Relaxed structures from a DFT study of CHCCHCC adsorbed on Al/Ir-terminated IrAl(110)

They can include metastable forms and reference structures, such as a clean host or a free molecule. Learned potentials proposed many of the starting structures, and made any amorphous part.

A slab (Al32C5H2Ir32), relaxed in rev-vdW-DF2 with the first 32 atoms held:
71
Lattice="10.4141 0 0 -3.4714 9.8185 0 0 0 22.5" pbc="T T F"
Ir 0.868 1.227 6
Al 3.471 1.227 6
Ir 6.075 1.227 6
Al 8.678 1.227 6
Al 0 3.682 6
Ir 2.603 3.682 6
Al 5.207 3.682 6
Ir 7.81 3.682 6
Ir -0.868 6.136 6
Al 1.736 6.136 6
Ir 4.339 6.136 6
Al 6.943 6.136 6
Al -1.736 8.591 6
Ir 0.868 8.591 6
Al 3.471 8.591 6
Ir 6.075 8.591 6
Al 0 0 8.126
Ir 2.603 0 8.126
Al 5.207 0 8.126
Ir 7.81 0 8.126
Ir -0.868 2.455 8.126
Al 1.736 2.455 8.126
Ir 4.339 2.455 8.126
Al 6.943 2.455 8.126
Al -1.736 4.909 8.126
Ir 0.868 4.909 8.126
Al 3.471 4.909 8.126
Ir 6.075 4.909 8.126
Ir -2.603 7.364 8.126
Al 0 7.364 8.126
Ir 2.603 7.364 8.126
Al 5.207 7.364 8.126
Ir 0.846 1.248 10.215
Al 3.473 1.235 10.24
Ir 6.072 1.219 10.212
Ir 2.599 3.685 10.202
Ir 7.817 3.686 10.235
Al 1.724 6.134 10.241
Ir 4.35 6.117 10.203
Ir -0.898 6.163 10.228
Ir 0.86 8.591 10.195
Al 8.663 1.228 10.266
Al 0.003 3.692 10.29
Al 5.198 3.67 10.28
Al 6.932 6.135 10.269
Al -1.712 8.597 10.284
Al 3.449 8.591 10.278
Ir 6.086 8.597 10.256
Ir 2.665 0.072 12.272
Ir 7.686 0.103 12.329
Ir 4.293 2.456 12.284
Ir 0.889 4.941 12.282
Ir 2.525 7.32 12.268
Ir 9.397 2.41 12.397
Ir 6.09 5.02 12.403
Ir 7.785 7.278 12.399
Al 5.018 7.42 12.403
Al -3.281 9.781 12.359
Al 1.703 2.496 12.505
Al 6.821 2.566 12.519
Al -1.65 4.875 12.454
Al -0.033 7.399 12.54
Al 3.484 4.912 12.554
Al 1.72 9.804 12.564
C 9.318 0.982 13.768
C 6.962 5.967 14.062
C 6.607 7.333 14.095
C 5.647 9.554 14.089
C 5.799 8.26 14.707
H 7.548 5.519 14.874
H 5.179 8.003 15.572

A slab (Al32C5H2Ir32), relaxed in rev-vdW-DF2 with the first 32 atoms held:
71
Lattice="10.4141 0 0 -3.4714 9.8185 0 0 0 22.5" pbc="T T F"
Ir 0.868 1.227 6
Al 3.471 1.227 6
Ir 6.075 1.227 6
Al 8.678 1.227 6
Al 0 3.682 6
Ir 2.603 3.682 6
Al 5.207 3.682 6
Ir 7.81 3.682 6
Ir -0.868 6.136 6
Al 1.736 6.136 6
Ir 4.339 6.136 6
Al 6.943 6.136 6
Al -1.736 8.591 6
Ir 0.868 8.591 6
Al 3.471 8.591 6
Ir 6.075 8.591 6
Al 0 0 8.126
Ir 2.603 0 8.126
Al 5.207 0 8.126
Ir 7.81 0 8.126
Ir -0.868 2.455 8.126
Al 1.736 2.455 8.126
Ir 4.339 2.455 8.126
Al 6.943 2.455 8.126
Al -1.736 4.909 8.126
Ir 0.868 4.909 8.126
Al 3.471 4.909 8.126
Ir 6.075 4.909 8.126
Ir -2.603 7.364 8.126
Al 0 7.364 8.126
Ir 2.603 7.364 8.126
Al 5.207 7.364 8.126
Ir 0.894 1.217 10.223
Ir 6.065 1.245 10.217
Al 8.672 1.226 10.249
Ir 2.603 3.684 10.24
Ir 7.814 3.68 10.191
Ir -0.876 6.128 10.201
Ir 4.322 6.147 10.206
Al 6.948 6.147 10.232
Ir 0.864 8.593 10.234
Ir 6.066 8.594 10.198
Al 3.487 1.227 10.277
Al -0.012 3.679 10.273
Al 5.237 3.684 10.28
Al 1.716 6.141 10.262
Al -1.737 8.583 10.297
Al 3.459 8.593 10.3
Ir 7.829 0.012 12.284
Ir 4.386 2.383 12.337
Ir 9.505 2.429 12.269
Ir 0.793 5.017 12.325
Ir 6.166 4.985 12.258
Ir 7.758 7.349 12.281
Ir 2.707 0.061 12.382
Al 1.615 2.511 12.446
Al 3.686 4.828 12.366
Ir 2.491 7.262 12.384
Al 6.934 2.493 12.538
Al -0.116 7.433 12.516
Al 5.154 7.379 12.531
Al -3.459 9.8 12.466
Al 1.807 9.756 12.529
Al -1.718 4.897 12.59
C 2.321 5.679 13.71
C 2.472 1.228 14.098
C 3.199 2.418 14.078
C 2.774 4.743 14.502
H 1.869 0.94 14.973
C 2.952 3.504 15.021
H 2.61 3.268 16.035

A slab (Al32C5H2Ir32), relaxed in rev-vdW-DF2 with the first 32 atoms held:
71
Lattice="10.4141 0 0 -3.4714 9.8185 0 0 0 22.5" pbc="T T F"
Ir 0.868 1.227 6
Al 3.471 1.227 6
Ir 6.075 1.227 6
Al 8.678 1.227 6
Al 0 3.682 6
Ir 2.603 3.682 6
Al 5.207 3.682 6
Ir 7.81 3.682 6
Ir -0.868 6.136 6
Al 1.736 6.136 6
Ir 4.339 6.136 6
Al 6.943 6.136 6
Al -1.736 8.591 6
Ir 0.868 8.591 6
Al 3.471 8.591 6
Ir 6.075 8.591 6
Al 0 0 8.126
Ir 2.603 0 8.126
Al 5.207 0 8.126
Ir 7.81 0 8.126
Ir -0.868 2.455 8.126
Al 1.736 2.455 8.126
Ir 4.339 2.455 8.126
Al 6.943 2.455 8.126
Al -1.736 4.909 8.126
Ir 0.868 4.909 8.126
Al 3.471 4.909 8.126
Ir 6.075 4.909 8.126
Ir -2.603 7.364 8.126
Al 0 7.364 8.126
Ir 2.603 7.364 8.126
Al 5.207 7.364 8.126
Ir 0.835 1.236 10.235
Ir 6.058 1.236 10.207
Ir 2.599 3.688 10.241
Ir 7.818 3.679 10.243
Ir -0.819 6.119 10.208
Ir 4.372 6.126 10.221
Al -1.732 8.6 10.236
Ir 0.869 8.589 10.197
Al 3.476 8.578 10.24
Ir 6.079 8.59 10.194
Al 3.458 1.225 10.296
Al 8.681 1.203 10.285
Al 0.003 3.664 10.273
Al 5.201 3.683 10.277
Al 1.765 6.147 10.273
Al 6.951 6.159 10.271
Ir 6.011 4.915 12.341
Ir -2.563 7.439 12.26
Ir 2.619 7.384 12.277
Ir 4.308 9.727 12.269
Ir -0.88 9.763 12.283
Al 6.996 2.296 12.357
Ir -0.805 2.439 12.405
Ir 4.329 2.558 12.374
Ir 0.849 4.826 12.409
Al 8.587 5.07 12.351
Al 1.818 2.355 12.499
Al 3.436 4.963 12.52
Al 0.035 7.365 12.523
Al 1.696 9.808 12.473
Al 5.245 7.356 12.568
Al 6.907 9.814 12.561
C -0.262 4.138 13.815
C 6.473 3.647 13.994
C 5.575 2.618 14.059
C 8.927 3.656 14.107
C 7.696 4.084 14.621
H 5.556 1.932 14.918
H 7.676 4.91 15.344

A slab (Al32C5H2Ir32), relaxed in rev-vdW-DF2 with the first 32 atoms held:
71
Lattice="10.4141 0 0 -3.4714 9.8185 0 0 0 22.5" pbc="T T F"
Ir 0.868 1.227 6
Al 3.471 1.227 6
Ir 6.075 1.227 6
Al 8.678 1.227 6
Al 0 3.682 6
Ir 2.603 3.682 6
Al 5.207 3.682 6
Ir 7.81 3.682 6
Ir -0.868 6.136 6
Al 1.736 6.136 6
Ir 4.339 6.136 6
Al 6.943 6.136 6
Al -1.736 8.591 6
Ir 0.868 8.591 6
Al 3.471 8.591 6
Ir 6.075 8.591 6
Al 0 0 8.126
Ir 2.603 0 8.126
Al 5.207 0 8.126
Ir 7.81 0 8.126
Ir -0.868 2.455 8.126
Al 1.736 2.455 8.126
Ir 4.339 2.455 8.126
Al 6.943 2.455 8.126
Al -1.736 4.909 8.126
Ir 0.868 4.909 8.126
Al 3.471 4.909 8.126
Ir 6.075 4.909 8.126
Ir -2.603 7.364 8.126
Al 0 7.364 8.126
Ir 2.603 7.364 8.126
Al 5.207 7.364 8.126
Ir 0.875 1.229 10.199
Ir 6.069 1.214 10.213
Ir 2.589 3.68 10.237
Ir 7.821 3.692 10.213
Ir -0.841 6.111 10.235
Al 1.731 6.14 10.243
Ir 4.336 6.151 10.237
Ir 0.901 8.574 10.235
Ir 6.075 8.584 10.199
Al 3.477 1.223 10.251
Al 8.687 1.221 10.267
Al -0.002 3.667 10.29
Al 5.234 3.663 10.264
Al 6.949 6.133 10.251
Al -1.743 8.596 10.274
Al 3.484 8.598 10.291
Ir 2.639 0.05 12.271
Ir -0.834 2.41 12.298
Al 3.513 4.88 12.306
Ir 7.776 7.314 12.271
Ir 4.392 9.801 12.298
Ir 4.472 2.435 12.356
Ir 6.138 4.79 12.356
Ir 0.943 4.98 12.389
Ir 2.562 7.268 12.389
Al -0.14 7.463 12.401
Al 7.053 2.377 12.525
Al 1.76 2.45 12.493
Al -1.707 4.866 12.521
Al 5.219 7.342 12.493
Al -3.43 9.789 12.53
Al 1.786 9.805 12.52
C 4.768 3.992 13.738
C 1.084 6.596 13.885
C 2.214 5.798 13.996
C 4.031 4.512 14.67
H 0.524 6.992 14.746
C 2.984 5.251 15.086
H 2.709 5.441 16.127

A slab (Al32C5H2Ir32), relaxed in rev-vdW-DF2 with the first 32 atoms held:
71
Lattice="10.4141 0 0 -3.4714 9.8185 0 0 0 22.5" pbc="T T F"
Ir 0.868 1.227 6
Al 3.471 1.227 6
Ir 6.075 1.227 6
Al 8.678 1.227 6
Al 0 3.682 6
Ir 2.603 3.682 6
Al 5.207 3.682 6
Ir 7.81 3.682 6
Ir -0.868 6.136 6
Al 1.736 6.136 6
Ir 4.339 6.136 6
Al 6.943 6.136 6
Al -1.736 8.591 6
Ir 0.868 8.591 6
Al 3.471 8.591 6
Ir 6.075 8.591 6
Al 0 0 8.126
Ir 2.603 0 8.126
Al 5.207 0 8.126
Ir 7.81 0 8.126
Ir -0.868 2.455 8.126
Al 1.736 2.455 8.126
Ir 4.339 2.455 8.126
Al 6.943 2.455 8.126
Al -1.736 4.909 8.126
Ir 0.868 4.909 8.126
Al 3.471 4.909 8.126
Ir 6.075 4.909 8.126
Ir -2.603 7.364 8.126
Al 0 7.364 8.126
Ir 2.603 7.364 8.126
Al 5.207 7.364 8.126
Ir 0.865 1.248 10.204
Ir 6.117 1.198 10.248
Al 3.485 1.268 10.246
Al 5.172 3.655 10.246
Ir 7.797 3.656 10.192
Ir -0.882 6.147 10.21
Ir 4.319 6.132 10.204
Al 6.918 6.092 10.236
Al -1.702 8.63 10.237
Ir 0.887 8.613 10.192
Ir 6.11 8.566 10.229
Al 8.686 1.197 10.282
Al -0.027 3.696 10.286
Ir 2.526 3.736 10.267
Al 1.713 6.157 10.286
Al 3.503 8.594 10.282
Ir 2.639 0.092 12.242
Ir 5.999 4.844 12.242
Ir -2.596 7.359 12.202
Ir 9.534 2.436 12.275
Ir 4.313 2.473 12.283
Ir 2.617 7.381 12.275
Al 8.508 4.745 12.438
Ir 0.719 5.014 12.401
Al 0.098 7.579 12.439
Ir 4.413 9.766 12.363
Al 0.086 0.078 12.504
Al 5.163 7.256 12.504
Al 5.255 0.054 12.559
Al 6.908 2.391 12.559
Al 1.718 2.529 12.558
Al 3.395 4.901 12.558
C -0.63 5.968 13.679
C 6.866 8.033 13.93
C 5.705 8.85 13.976
C -1.662 6.7 14.114
C 7.768 7.397 14.845
H 5.306 9.129 14.96
H 7.728 7.427 15.939
